Relaxed surfaces of BaBi2O4 (C2/m)

Miller indices refer to the conventional cell with roughly a = 7.3 Å, b = 12.7 Å, c = 10.3 Å, beta = 103.7°. A slab's termination, or an adsorbate's site, needn't be the most stable one. Unless it was free, the lattice is the bulk crystal's, which may come from another functional.

A (001) slab (6 Ba, 12 Bi and 24 O atoms), relaxed in r2SCAN:
42
Lattice="7.361 0 0 -3.6768 6.377 0 0 0 32.0782" pbc="T T F"
Bi 1.324 2.291 7.913
Bi 4.724 4.254 7.916
Bi 1.326 6.217 7.916
O 3.408 2.605 7.996
O 0.555 4.254 7.996
O 3.411 5.904 7.999
O 4.866 0.073 9.904
O 1.189 2.057 9.903
O -2.368 4.252 9.904
Ba 0 0 11.1
Ba 3.67 2.136 11.101
Ba 0.017 4.247 11.101
O 6.081 2.127 12.296
O 2.485 4.302 12.298
O -1.195 6.33 12.296
Bi 2.367 0.152 14.297
O 0.275 0.476 14.278
Bi -1.05 2.126 14.297
O 3.133 2.126 14.274
O 0.277 3.776 14.274
Bi 2.368 4.098 14.301
Bi 0.086 0.149 17.777
O 2.176 0.471 17.804
O -0.679 2.121 17.804
Bi 3.504 2.121 17.781
O 2.179 3.771 17.8
Bi 0.087 4.095 17.781
O 3.734 2.12 19.783
O -0.028 4.294 19.783
O 3.652 6.322 19.78
Ba 2.436 0 20.977
Ba -1.217 2.111 20.977
Ba 2.454 4.247 20.978
O 1.265 2.19 22.175
O 4.948 4.174 22.174
O 1.144 6.372 22.174
O 6.407 1.642 24.082
O 2.727 4.72 24.08
O -1.778 6.37 24.082
Bi 1.13 1.956 24.165
Bi 4.812 4.407 24.162
Bi 1.414 6.37 24.162
